Relaxed structures: P-3m1 PtS2(0001) on I4/mcm KN3(100)

4 cells of PtS2(0001) on 1 of KN3(100), with [1-100] along [010]; the film is strained by −1.6% and −2.9% in the plane and +3.4% along its normal. The learned potential PET-MAD placed the film on the substrate, for up to three pairs of terminations. DFT then relaxed up to 6 Å on each side of the interface, with the rest of the substrate held and the rest of the film rigid, and the same atoms of each slab alone.

The interface (12 K, 36 N, 20 Pt and 40 S atoms), relaxed in r2SCAN+rVV10:
108
Lattice="6.0584 0 0 0 6.9073 0 0 0 56" pbc="T T F"
N 5.067 3.446 6.698
N 0.988 6.896 6.696
N 5.993 3.447 7.407
N 0.066 6.902 7.409
K 3.026 1.721 7.489
K 3.034 5.177 7.491
N 5.19 0.001 8.138
N 0.872 3.45 8.131
N 3.859 3.45 9.643
N 2.199 6.902 9.643
K 0 1.726 10.399
K 6.057 5.18 10.398
N 3.019 3.453 10.464
N 3.041 6.906 10.463
N 3.884 0.002 11.279
N 2.177 3.456 11.282
N 0.836 0 12.641
N 5.223 3.454 12.641
N 0 0 13.476
K 3.029 1.727 13.476
N 0 3.454 13.476
K 3.029 5.18 13.476
N 5.223 0 14.312
N 0.836 3.454 14.312
N 2.193 0 15.67
N 3.865 3.454 15.67
N 3.029 0 16.506
K 0 1.727 16.506
N 3.029 3.454 16.506
K 0 5.18 16.506
N 3.865 0 17.341
N 2.193 3.454 17.341
N 5.197 3.451 18.693
N 0.856 6.905 18.682
N 6.044 3.448 19.509
N 0.006 6.902 19.494
K 3.024 1.722 19.554
K 3.022 5.175 19.554
N 0.831 3.446 20.327
N 5.217 6.899 20.309
N 3.909 3.444 21.84
N 2.102 6.898 21.797
K 6.046 1.716 22.497
N 2.961 3.442 22.549
K 6.048 5.17 22.497
N 3.059 6.896 22.494
N 2.02 3.44 23.241
N 4.006 6.894 23.176
S 2.974 1.698 25.707
S 5.974 3.434 25.714
S 2.974 5.17 25.707
S 6.002 6.887 25.71
Pt 0.959 1.707 26.982
Pt 3.978 3.434 26.991
Pt 0.959 5.16 26.982
Pt 3.985 6.887 26.986
S 1.968 3.434 28.249
S 1.978 6.887 28.24
S 5.005 1.71 28.259
S 5.005 5.158 28.259
S 3.047 1.706 31.154
S 0.018 3.433 31.154
S 3.047 5.16 31.154
S 0.018 6.887 31.154
Pt 1.034 1.708 32.428
Pt 4.064 3.434 32.428
Pt 1.034 5.161 32.428
Pt 4.064 6.888 32.428
S 5.081 1.708 33.702
S 2.052 3.435 33.702
S 5.081 5.162 33.702
S 2.052 6.888 33.702
S 3.047 1.706 36.42
S 0.018 3.433 36.42
S 3.047 5.16 36.42
S 0.018 6.887 36.42
Pt 1.034 1.708 37.695
Pt 4.064 3.434 37.695
Pt 1.034 5.161 37.695
Pt 4.064 6.888 37.695
S 5.081 1.708 38.969
S 2.052 3.435 38.969
S 5.081 5.162 38.969
S 2.052 6.888 38.969
S 3.047 1.706 41.687
S 0.018 3.433 41.687
S 3.047 5.16 41.687
S 0.018 6.887 41.687
Pt 1.034 1.708 42.961
Pt 4.064 3.434 42.961
Pt 1.034 5.161 42.961
Pt 4.064 6.888 42.961
S 5.081 1.708 44.235
S 2.052 3.435 44.235
S 5.081 5.162 44.235
S 2.052 6.888 44.235
S 3.077 1.697 46.93
S 0.048 3.424 46.93
S 3.077 5.151 46.93
S 0.048 6.878 46.93
Pt 1.066 1.696 48.192
Pt 4.095 3.423 48.192
Pt 1.066 5.15 48.192
Pt 4.095 6.877 48.192
S 5.114 1.697 49.477
S 2.084 3.424 49.477
S 5.114 5.151 49.477
S 2.084 6.878 49.477

The strained slab of P-3m1 PtS2(0001) alone (20 Pt and 40 S atoms), relaxed in r2SCAN+rVV10:
60
Lattice="6.0584 0 0 0 6.9073 0 0 0 38.4" pbc="T T F"
S 2.942 1.702 7.368
S 5.971 3.429 7.368
S 2.942 5.155 7.368
S 5.971 6.882 7.368
Pt 0.93 1.702 8.645
Pt 3.959 3.429 8.645
Pt 0.93 5.155 8.645
Pt 3.959 6.882 8.646
S 4.978 1.702 9.907
S 1.948 3.429 9.907
S 4.978 5.155 9.907
S 1.948 6.882 9.907
S 2.989 1.704 12.658
S 6.018 3.431 12.658
S 2.989 5.158 12.658
S 6.018 6.885 12.658
Pt 0.976 1.705 13.932
Pt 4.005 3.432 13.932
Pt 0.976 5.159 13.932
Pt 4.005 6.886 13.932
S 5.023 1.706 15.206
S 1.994 3.432 15.206
S 5.023 5.159 15.206
S 1.994 6.886 15.206
S 2.989 1.704 17.924
S 6.018 3.431 17.924
S 2.989 5.158 17.924
S 6.018 6.885 17.924
Pt 0.976 1.705 19.198
Pt 4.005 3.432 19.198
Pt 0.976 5.159 19.198
Pt 4.005 6.886 19.198
S 5.023 1.706 20.472
S 1.994 3.432 20.472
S 5.023 5.159 20.472
S 1.994 6.886 20.472
S 2.989 1.704 23.191
S 6.018 3.431 23.191
S 2.989 5.158 23.191
S 6.018 6.885 23.191
Pt 0.976 1.705 24.465
Pt 4.005 3.432 24.465
Pt 0.976 5.159 24.465
Pt 4.005 6.886 24.465
S 5.023 1.706 25.739
S 1.994 3.432 25.739
S 5.023 5.159 25.739
S 1.994 6.886 25.739
S 3.019 1.695 28.434
S 6.048 3.422 28.434
S 3.019 5.148 28.434
S 6.048 6.875 28.434
Pt 1.008 1.694 29.695
Pt 4.037 3.421 29.695
Pt 1.008 5.147 29.695
Pt 4.037 6.874 29.695
S 5.056 1.695 30.98
S 2.026 3.422 30.98
S 5.056 5.149 30.98
S 2.026 6.875 30.98
